Relaxed structures from a DFT study of V on Ag's site at the intrinsic stacking fault on (111) in Ag (Fm-3m)

They can include metastable forms and reference structures, such as a clean host or a free molecule. Learned potentials proposed many of the starting structures, and made any amorphous part.

A guest at one site (Ag131V, net moment 3.4 μB), relaxed in r2SCAN:
132
Lattice="8.7081 -5.0276 0 0 10.0552 0 0 0 26.0866" pbc="T T T"
Ag 2.903 0.005 0.002
Ag 1.456 2.511 0.002
Ag 4.349 2.511 0.002
Ag 5.805 -3.352 2.363
Ag 1.457 -0.829 2.363
Ag 4.349 -0.829 2.363
Ag 7.257 -0.838 2.363
Ag 0.011 1.676 2.363
V 2.903 1.676 2.363
Ag 5.795 1.676 2.363
Ag 1.457 4.18 2.363
Ag 4.349 4.18 2.363
Ag 7.257 4.19 2.363
Ag 0 6.703 2.363
Ag 2.903 6.703 2.363
Ag 2.903 -1.673 4.729
Ag 5.807 -1.676 4.731
Ag 1.456 0.841 4.724
Ag 4.349 0.841 4.724
Ag 7.258 0.837 4.731
Ag 2.903 3.346 4.724
Ag 0.003 3.35 4.729
Ag 5.803 3.35 4.729
Ag 8.706 3.351 4.731
Ag 1.452 5.867 4.731
Ag 4.353 5.867 4.731
Ag 7.256 5.864 4.731
Ag 4.354 -2.513 7.1
Ag 7.258 -2.514 7.1
Ag 2.903 0 7.1
Ag 5.807 -0.001 7.102
Ag 1.452 2.514 7.1
Ag 4.354 2.514 7.1
Ag 7.256 2.514 7.1
Ag 0.001 5.027 7.1
Ag 2.903 5.029 7.102
Ag 5.805 5.027 7.1
Ag 8.707 5.027 7.102
Ag 1.452 7.542 7.1
Ag 5.805 -3.352 9.471
Ag 1.451 -0.838 9.47
Ag 4.354 -0.838 9.47
Ag 7.258 -0.839 9.474
Ag -0.001 1.676 9.47
Ag 2.903 1.676 9.47
Ag 5.806 1.676 9.47
Ag 1.451 4.19 9.47
Ag 4.354 4.19 9.47
Ag 7.256 4.189 9.474
Ag 0 6.703 9.471
Ag 2.903 6.705 9.474
Ag 7.257 -4.189 11.846
Ag 2.903 -1.674 11.846
Ag 5.805 -1.676 11.846
Ag 1.451 0.838 11.844
Ag 4.354 0.838 11.844
Ag 7.256 0.839 11.846
Ag 0.001 3.351 11.846
Ag 2.903 3.352 11.844
Ag 5.804 3.351 11.846
Ag 1.451 5.865 11.846
Ag 4.354 5.865 11.846
Ag 0.001 8.379 11.846
Ag 5.805 -3.352 14.226
Ag 1.451 -0.837 14.226
Ag 4.354 -0.837 14.226
Ag 7.257 -0.838 14.223
Ag 0.001 1.675 14.226
Ag 2.903 1.676 14.223
Ag 5.805 1.675 14.226
Ag 1.452 4.189 14.226
Ag 4.353 4.189 14.226
Ag 7.256 4.19 14.223
Ag 0 6.703 14.226
Ag 2.903 6.704 14.223
Ag 7.257 -4.191 16.599
Ag 2.903 -1.676 16.599
Ag 5.806 -1.675 16.599
Ag 1.453 0.839 16.6
Ag 4.353 0.839 16.6
Ag 7.257 0.837 16.599
Ag 0 3.352 16.599
Ag 2.903 3.35 16.6
Ag 5.805 3.352 16.599
Ag 1.452 5.866 16.599
Ag 4.353 5.866 16.599
Ag -0.001 8.38 16.599
Ag 4.354 -2.513 18.97
Ag 7.257 -2.515 18.97
Ag 0.001 0.001 18.97
Ag 2.903 0 18.972
Ag 5.804 0.001 18.97
Ag 1.451 2.514 18.972
Ag 4.354 2.514 18.972
Ag 7.256 2.513 18.97
Ag 0.001 5.028 18.97
Ag 2.903 5.026 18.97
Ag 5.804 5.028 18.97
Ag 1.451 7.542 18.97
Ag 5.805 -3.352 21.341
Ag 1.451 -0.838 21.342
Ag 4.354 -0.838 21.342
Ag 7.256 -0.837 21.338
Ag -0.001 1.676 21.342
Ag 2.903 1.676 21.342
Ag 5.806 1.676 21.342
Ag 1.451 4.19 21.342
Ag 4.354 4.19 21.342
Ag 7.258 4.19 21.338
Ag 0 6.703 21.341
Ag 2.903 6.702 21.338
Ag 7.258 -4.189 23.712
Ag 5.805 -1.675 23.712
Ag 8.707 -1.675 23.71
Ag 1.452 0.838 23.712
Ag 4.354 0.838 23.712
Ag 7.256 0.838 23.712
Ag 2.903 3.352 23.712
Ag 5.807 3.352 23.71
Ag 1.452 5.865 23.712
Ag 4.354 5.865 23.712
Ag 0.001 8.38 23.712
Ag 2.903 8.378 23.71
Ag 7.256 -2.512 26.081
Ag 0.003 0.002 26.083
Ag 5.803 0.002 26.083
Ag 8.706 0 26.081
Ag 7.258 2.515 26.081
Ag 2.903 5.025 26.083
Ag 5.807 5.028 26.081
Ag 1.452 7.54 26.081
Ag 4.353 7.54 26.081

A guest at one site (Ag131V, net moment 3.5 μB), relaxed in r2SCAN:
132
Lattice="8.7081 -5.0276 0 0 10.0552 0 0 0 26.0866" pbc="T T T"
Ag 5.806 -3.352 2.364
Ag 1.451 -0.838 2.365
Ag 4.353 -0.837 2.363
Ag 7.258 -0.838 2.364
Ag 0 1.676 2.365
Ag 2.903 1.676 2.365
Ag 5.805 1.675 2.364
Ag 1.451 4.188 2.363
Ag 4.353 4.19 2.364
Ag 7.258 4.19 2.363
Ag 0 6.704 2.364
Ag 2.903 6.704 2.364
Ag 7.256 -4.19 4.735
Ag 2.903 -1.676 4.735
Ag 5.804 -1.675 4.731
Ag 1.451 0.838 4.734
Ag 4.355 0.838 4.735
Ag 7.257 0.838 4.735
Ag 0 3.352 4.735
Ag 2.903 3.352 4.735
Ag 5.806 3.352 4.731
Ag 1.451 5.864 4.731
Ag 4.354 5.866 4.735
Ag 0 8.379 4.735
Ag 4.353 -2.512 7.106
Ag 7.256 -2.513 7.103
Ag 0 0 7.105
Ag 2.903 0 7.105
Ag 5.804 0 7.106
Ag 1.451 2.514 7.105
Ag 4.355 2.514 7.103
Ag 7.258 2.515 7.106
Ag 0.001 5.026 7.106
Ag 2.902 5.026 7.106
Ag 5.807 5.028 7.106
Ag 1.451 7.54 7.103
Ag 5.803 -3.349 9.473
Ag 1.451 -0.832 9.481
Ag 4.349 -0.835 9.478
Ag 7.253 -0.837 9.473
Ag 0.005 1.673 9.481
Ag 2.898 1.673 9.481
Ag 5.808 1.679 9.473
Ag 1.451 4.184 9.478
Ag 4.358 4.19 9.473
Ag 7.261 4.192 9.478
Ag 0.001 6.7 9.473
Ag 2.901 6.7 9.473
Ag 7.267 -4.185 11.846
Ag 2.894 -1.67 11.846
Ag 5.8 -1.673 11.847
V 1.451 0.838 11.846
Ag 4.344 0.843 11.846
Ag 7.257 0.838 11.847
Ag 0.001 3.341 11.846
Ag 2.902 3.341 11.846
Ag 5.811 3.355 11.847
Ag 1.451 5.859 11.847
Ag 4.354 5.866 11.847
Ag 0.009 8.386 11.846
Ag 5.804 -3.349 14.224
Ag 1.451 -0.832 14.216
Ag 4.349 -0.835 14.221
Ag 7.254 -0.838 14.224
Ag 0.005 1.673 14.216
Ag 2.898 1.673 14.216
Ag 5.807 1.678 14.224
Ag 1.451 4.184 14.221
Ag 4.357 4.19 14.224
Ag 7.261 4.192 14.221
Ag 0.001 6.701 14.224
Ag 2.902 6.701 14.224
Ag 7.255 -4.188 16.6
Ag 5.802 -1.674 16.593
Ag 8.706 -1.676 16.6
Ag 1.451 0.838 16.595
Ag 4.355 0.84 16.6
Ag 7.257 0.838 16.596
Ag 2.905 3.352 16.6
Ag 5.808 3.353 16.593
Ag 1.451 5.862 16.593
Ag 4.354 5.866 16.596
Ag 0.001 8.377 16.6
Ag 2.902 8.377 16.6
Ag 4.356 -2.514 18.968
Ag 7.256 -2.513 18.968
Ag 0 0 18.966
Ag 2.902 0 18.966
Ag 5.807 -0.002 18.968
Ag 1.451 2.514 18.966
Ag 4.355 2.514 18.968
Ag 7.254 2.513 18.968
Ag 0.001 5.03 18.968
Ag 2.902 5.03 18.968
Ag 5.804 5.026 18.968
Ag 1.451 7.54 18.968
Ag 1.451 -0.838 21.338
Ag 4.353 -0.838 21.337
Ag 7.258 -0.838 21.339
Ag 0 1.676 21.338
Ag 2.903 1.676 21.338
Ag 5.805 1.674 21.339
Ag 8.707 1.677 21.339
Ag 1.451 4.189 21.337
Ag 4.353 4.19 21.339
Ag 7.257 4.19 21.337
Ag 2.904 6.705 21.339
Ag 5.806 6.702 21.339
Ag 7.257 -4.19 23.71
Ag 2.903 -1.675 23.71
Ag 5.806 -1.676 23.707
Ag 1.451 0.838 23.707
Ag 4.354 0.837 23.71
Ag 7.257 0.838 23.711
Ag 0.001 3.351 23.71
Ag 2.902 3.351 23.71
Ag 5.805 3.352 23.707
Ag 1.451 5.866 23.707
Ag 4.354 5.866 23.711
Ag 0 8.38 23.71
Ag 4.355 -2.513 26.079
Ag 7.257 -2.514 26.08
Ag 0.001 0.001 26.08
Ag 2.902 0.001 26.08
Ag 5.805 -0.001 26.079
Ag 1.451 2.512 26.08
Ag 4.354 2.514 26.08
Ag 7.256 2.514 26.079
Ag 0.001 5.028 26.079
Ag 2.902 5.028 26.079
Ag 5.806 5.027 26.079
Ag 1.451 7.542 26.08

A guest at one site (Ag131V, net moment 3.4 μB), relaxed in r2SCAN:
132
Lattice="8.7081 -5.0276 0 0 10.0552 0 0 0 26.0866" pbc="T T T"
Ag 5.805 -3.352 2.364
Ag 1.451 -0.838 2.366
Ag 4.354 -0.838 2.366
Ag 7.256 -0.837 2.361
Ag -0.001 1.676 2.366
Ag 2.903 1.676 2.366
Ag 5.806 1.676 2.366
Ag 1.451 4.19 2.366
Ag 4.354 4.19 2.366
Ag 7.258 4.19 2.361
Ag 0 6.703 2.364
Ag 2.903 6.702 2.361
Ag 7.258 -4.189 4.735
Ag 5.805 -1.675 4.735
Ag 8.707 -1.675 4.734
Ag 1.452 0.838 4.735
Ag 4.354 0.838 4.735
Ag 7.256 0.838 4.735
Ag 2.903 3.352 4.735
Ag 5.806 3.352 4.734
Ag 1.452 5.864 4.735
Ag 4.354 5.864 4.735
Ag 0.001 8.38 4.735
Ag 2.903 8.378 4.734
Ag 7.256 -2.512 7.104
Ag 0.003 0.002 7.106
Ag 2.903 0.006 7.112
Ag 5.803 0.002 7.106
Ag 8.706 0 7.104
Ag 1.456 2.511 7.112
Ag 4.349 2.511 7.112
Ag 7.258 2.515 7.104
Ag 2.903 5.025 7.106
Ag 5.807 5.028 7.104
Ag 1.452 7.54 7.104
Ag 4.353 7.54 7.104
Ag 5.805 -3.352 9.472
Ag 1.457 -0.829 9.473
Ag 4.348 -0.829 9.473
Ag 7.257 -0.838 9.473
Ag 0.011 1.676 9.473
V 2.903 1.676 9.473
Ag 5.795 1.676 9.473
Ag 1.457 4.18 9.473
Ag 4.349 4.18 9.473
Ag 7.257 4.19 9.473
Ag 0 6.703 9.472
Ag 2.903 6.703 9.473
Ag 2.903 -1.673 11.844
Ag 5.807 -1.676 11.844
Ag 1.456 0.841 11.838
Ag 4.349 0.841 11.838
Ag 7.257 0.837 11.844
Ag 2.903 3.346 11.838
Ag 0.003 3.35 11.844
Ag 5.803 3.35 11.844
Ag 8.707 3.352 11.844
Ag 1.452 5.867 11.844
Ag 4.354 5.867 11.844
Ag 7.256 5.865 11.844
Ag 5.805 -3.352 14.221
Ag 8.707 -3.353 14.226
Ag 4.356 -0.838 14.226
Ag 7.258 -0.838 14.219
Ag 2.903 1.676 14.221
Ag 5.807 1.675 14.226
Ag 1.452 4.191 14.226
Ag 4.354 4.191 14.226
Ag 7.256 4.189 14.219
Ag 0 6.703 14.221
Ag 2.903 6.704 14.219
Ag 1.45 9.217 14.226
Ag 5.808 -1.677 16.598
Ag 8.707 -1.675 16.597
Ag 1.452 0.838 16.597
Ag 4.353 0.838 16.597
Ag 7.259 0.836 16.598
Ag 2.903 3.351 16.597
Ag 5.807 3.353 16.597
Ag 8.706 3.351 16.598
Ag 1.452 5.868 16.598
Ag 4.354 5.868 16.598
Ag 7.255 5.864 16.598
Ag 2.903 8.378 16.597
Ag 4.355 -2.512 18.969
Ag 7.258 -2.515 18.969
Ag 0 0 18.966
Ag 2.903 0 18.967
Ag 5.805 0 18.966
Ag 1.451 2.514 18.967
Ag 4.354 2.514 18.967
Ag 7.256 2.512 18.969
Ag 0.002 5.028 18.969
Ag 2.903 5.027 18.966
Ag 5.804 5.028 18.969
Ag 1.451 7.543 18.969
Ag 5.805 -3.352 21.341
Ag 1.451 -0.837 21.34
Ag 4.354 -0.837 21.34
Ag 7.257 -0.838 21.337
Ag 0.001 1.675 21.34
Ag 2.903 1.676 21.337
Ag 5.805 1.675 21.34
Ag 1.452 4.189 21.34
Ag 4.353 4.189 21.34
Ag 7.257 4.19 21.337
Ag 0 6.703 21.341
Ag 2.903 6.704 21.337
Ag 7.257 -4.191 23.709
Ag 2.903 -1.676 23.709
Ag 5.806 -1.675 23.709
Ag 1.453 0.839 23.71
Ag 4.353 0.839 23.71
Ag 7.256 0.837 23.709
Ag 0 3.352 23.709
Ag 2.903 3.35 23.71
Ag 5.805 3.352 23.709
Ag 1.452 5.866 23.709
Ag 4.353 5.866 23.709
Ag -0.001 8.38 23.709
Ag 4.354 -2.513 26.08
Ag 7.257 -2.515 26.08
Ag 0.001 0.001 26.08
Ag 2.903 0 26.082
Ag 5.804 0.001 26.08
Ag 1.451 2.514 26.082
Ag 4.354 2.514 26.082
Ag 7.256 2.513 26.08
Ag 0.001 5.028 26.08
Ag 2.903 5.026 26.08
Ag 5.804 5.028 26.08
Ag 1.451 7.542 26.08

A guest at one site (Ag131V, net moment 3.4 μB), relaxed in r2SCAN:
132
Lattice="8.7081 -5.0276 0 0 10.0552 0 0 0 26.0866" pbc="T T T"
Ag 5.804 -3.351 2.364
Ag 1.451 -0.838 2.365
Ag 4.353 -0.838 2.365
Ag 7.257 -0.839 2.365
Ag 0 1.676 2.365
Ag 2.904 1.677 2.364
Ag 5.806 1.677 2.365
Ag 1.451 4.189 2.365
Ag 4.355 4.19 2.365
Ag 7.257 4.19 2.365
Ag 0 6.702 2.364
Ag 2.902 6.704 2.365
Ag 7.261 -4.192 4.742
Ag 2.9 -1.674 4.736
Ag 5.804 -1.676 4.734
Ag 1.447 0.835 4.742
Ag 4.355 0.839 4.734
Ag 7.257 0.836 4.734
Ag 0 3.349 4.736
Ag 2.905 3.352 4.734
Ag 5.808 3.353 4.736
Ag 1.451 5.864 4.734
Ag 4.353 5.867 4.734
Ag 0 8.385 4.742
Ag 4.354 -2.514 7.103
Ag 7.262 -2.523 7.103
V 0 0 7.102
Ag 2.892 0 7.103
Ag 5.805 0 7.103
Ag 1.446 2.505 7.103
Ag 4.354 2.514 7.103
Ag 7.262 2.523 7.103
Ag 0 5.028 7.103
Ag 2.903 5.028 7.103
Ag 5.816 5.028 7.103
Ag 1.446 7.551 7.103
Ag 5.808 -3.353 9.47
Ag 1.447 -0.835 9.464
Ag 4.355 -0.839 9.471
Ag 7.257 -0.836 9.471
Ag 0 1.67 9.464
Ag 2.9 1.674 9.47
Ag 5.803 1.675 9.471
Ag 1.451 4.192 9.471
Ag 4.353 4.188 9.471
Ag 7.261 4.192 9.464
Ag 0 6.707 9.47
Ag 2.905 6.703 9.471
Ag 7.257 -4.19 11.845
Ag 2.904 -1.676 11.846
Ag 5.806 -1.677 11.844
Ag 1.451 0.838 11.845
Ag 4.353 0.838 11.844
Ag 7.257 0.839 11.844
Ag 0 3.353 11.846
Ag 2.902 3.351 11.844
Ag 5.804 3.351 11.846
Ag 1.451 5.867 11.844
Ag 4.355 5.865 11.844
Ag 0 8.38 11.845
Ag 5.804 -3.351 14.224
Ag 1.451 -0.838 14.222
Ag 4.356 -0.838 14.224
Ag 7.256 -0.836 14.224
Ag 0 1.676 14.222
Ag 2.904 1.677 14.224
Ag 5.804 1.675 14.224
Ag 1.452 4.191 14.224
Ag 4.352 4.189 14.224
Ag 7.257 4.19 14.222
Ag 0 6.702 14.224
Ag 2.904 6.702 14.224
Ag 7.257 -4.19 16.597
Ag 2.902 -1.676 16.596
Ag 5.807 -1.676 16.6
Ag 1.451 0.838 16.597
Ag 4.353 0.837 16.6
Ag 7.256 0.839 16.6
Ag 0 3.351 16.596
Ag 2.901 3.352 16.6
Ag 5.806 3.352 16.596
Ag 1.452 5.867 16.6
Ag 4.355 5.864 16.6
Ag 0 8.379 16.597
Ag 4.354 -2.514 18.967
Ag 7.258 -2.514 18.969
Ag 0 0 18.967
Ag 2.902 -0.001 18.969
Ag 5.805 0 18.971
Ag 1.451 2.513 18.969
Ag 4.354 2.514 18.967
Ag 7.257 2.515 18.969
Ag 0 5.028 18.967
Ag 2.903 5.028 18.971
Ag 5.806 5.027 18.969
Ag 1.451 7.542 18.969
Ag 5.806 -3.352 21.339
Ag 1.45 -0.837 21.34
Ag 4.354 -0.839 21.34
Ag 7.258 -0.838 21.34
Ag 0 1.674 21.34
Ag 2.902 1.676 21.339
Ag 5.805 1.677 21.34
Ag 1.45 4.19 21.34
Ag 4.354 4.189 21.34
Ag 7.258 4.19 21.34
Ag 0 6.704 21.339
Ag 2.903 6.704 21.34
Ag 7.257 -4.19 23.712
Ag 2.901 -1.675 23.71
Ag 5.806 -1.676 23.71
Ag 1.451 0.838 23.712
Ag 4.354 0.837 23.71
Ag 7.256 0.839 23.71
Ag 0 3.35 23.71
Ag 2.902 3.352 23.71
Ag 5.807 3.352 23.71
Ag 1.452 5.866 23.71
Ag 4.355 5.865 23.71
Ag 0 8.379 23.712
Ag 4.353 -2.513 26.078
Ag 7.256 -2.513 26.082
Ag 0 0 26.082
Ag 2.903 0 26.082
Ag 5.805 0 26.081
Ag 1.452 2.514 26.082
Ag 4.355 2.515 26.078
Ag 7.256 2.513 26.082
Ag 0 5.026 26.078
Ag 2.903 5.028 26.081
Ag 5.805 5.028 26.082
Ag 1.452 7.541 26.082

A guest at one site (Ag131V, net moment 3.4 μB), relaxed in r2SCAN:
132
Lattice="8.7081 -5.0276 0 0 10.0552 0 0 0 26.0866" pbc="T T T"
Ag 5.808 -3.353 2.359
Ag 1.447 -0.835 2.354
Ag 4.355 -0.839 2.361
Ag 7.257 -0.836 2.361
Ag 0 1.67 2.354
Ag 2.9 1.674 2.359
Ag 5.804 1.676 2.361
Ag 1.451 4.191 2.361
Ag 4.353 4.188 2.361
Ag 7.261 4.192 2.354
Ag 0 6.707 2.359
Ag 2.905 6.703 2.361
Ag 7.257 -4.19 4.73
Ag 2.904 -1.677 4.732
Ag 5.806 -1.677 4.73
Ag 1.451 0.838 4.73
Ag 4.353 0.838 4.73
Ag 7.257 0.839 4.73
Ag 0 3.353 4.732
Ag 2.902 3.351 4.73
Ag 5.804 3.351 4.732
Ag 1.451 5.867 4.73
Ag 4.355 5.865 4.73
Ag 0 8.38 4.73
Ag 4.355 -2.514 7.104
Ag 7.256 -2.513 7.1
Ag 0 0 7.1
Ag 2.903 0 7.1
Ag 5.805 0 7.101
Ag 1.452 2.514 7.1
Ag 4.353 2.513 7.104
Ag 7.257 2.513 7.1
Ag 0 5.029 7.104
Ag 2.903 5.028 7.101
Ag 5.805 5.028 7.1
Ag 1.452 7.541 7.1
Ag 5.807 -3.352 9.472
Ag 1.451 -0.838 9.47
Ag 4.354 -0.837 9.472
Ag 7.256 -0.839 9.472
Ag 0 1.676 9.47
Ag 2.901 1.675 9.472
Ag 5.806 1.676 9.472
Ag 1.452 4.189 9.472
Ag 4.354 4.19 9.472
Ag 7.257 4.19 9.47
Ag 0 6.705 9.472
Ag 2.902 6.704 9.472
Ag 7.258 -4.19 11.846
Ag 2.902 -1.676 11.846
Ag 5.805 -1.676 11.847
Ag 1.45 0.837 11.846
Ag 4.354 0.839 11.847
Ag 7.257 0.838 11.847
Ag 0 3.351 11.846
Ag 2.903 3.351 11.847
Ag 5.806 3.352 11.846
Ag 1.451 5.865 11.847
Ag 4.354 5.866 11.847
Ag 0 8.381 11.846
Ag 5.806 -3.352 14.226
Ag 1.45 -0.837 14.225
Ag 4.354 -0.839 14.225
Ag 7.257 -0.838 14.225
Ag 0 1.675 14.225
Ag 2.902 1.676 14.226
Ag 5.805 1.676 14.225
Ag 1.451 4.19 14.225
Ag 4.354 4.189 14.225
Ag 7.258 4.19 14.225
Ag 0 6.704 14.226
Ag 2.903 6.704 14.225
Ag 7.257 -4.19 16.602
Ag 2.901 -1.675 16.599
Ag 5.806 -1.676 16.6
Ag 1.451 0.838 16.602
Ag 4.354 0.837 16.6
Ag 7.256 0.839 16.6
Ag 0 3.35 16.599
Ag 2.902 3.352 16.6
Ag 5.807 3.352 16.599
Ag 1.452 5.866 16.6
Ag 4.354 5.865 16.6
Ag 0 8.379 16.602
Ag 4.353 -2.513 18.968
Ag 7.257 -2.513 18.972
Ag 0 0 18.972
Ag 2.903 0 18.972
Ag 5.805 0 18.971
Ag 1.452 2.514 18.972
Ag 4.355 2.514 18.968
Ag 7.256 2.513 18.972
Ag 0 5.026 18.968
Ag 2.903 5.028 18.971
Ag 5.805 5.028 18.972
Ag 1.452 7.541 18.972
Ag 5.804 -3.351 21.34
Ag 1.451 -0.838 21.342
Ag 4.353 -0.838 21.342
Ag 7.257 -0.839 21.342
Ag 0 1.676 21.342
Ag 2.904 1.677 21.34
Ag 5.806 1.677 21.342
Ag 1.451 4.189 21.342
Ag 4.355 4.19 21.342
Ag 7.257 4.19 21.342
Ag 0 6.702 21.34
Ag 2.902 6.704 21.342
Ag 7.261 -4.192 23.718
Ag 2.9 -1.674 23.712
Ag 5.804 -1.676 23.711
Ag 1.447 0.835 23.718
Ag 4.355 0.839 23.711
Ag 7.257 0.836 23.711
Ag 0 3.349 23.712
Ag 2.905 3.352 23.711
Ag 5.808 3.353 23.712
Ag 1.451 5.864 23.711
Ag 4.353 5.867 23.711
Ag 0 8.385 23.718
Ag 4.354 -2.514 26.079
Ag 7.262 -2.523 26.079
V 0 0 26.079
Ag 2.892 0 26.079
Ag 5.805 0 26.079
Ag 1.446 2.505 26.079
Ag 4.354 2.514 26.079
Ag 7.262 2.523 26.079
Ag 0 5.028 26.079
Ag 2.903 5.028 26.079
Ag 5.816 5.028 26.079
Ag 1.446 7.551 26.079
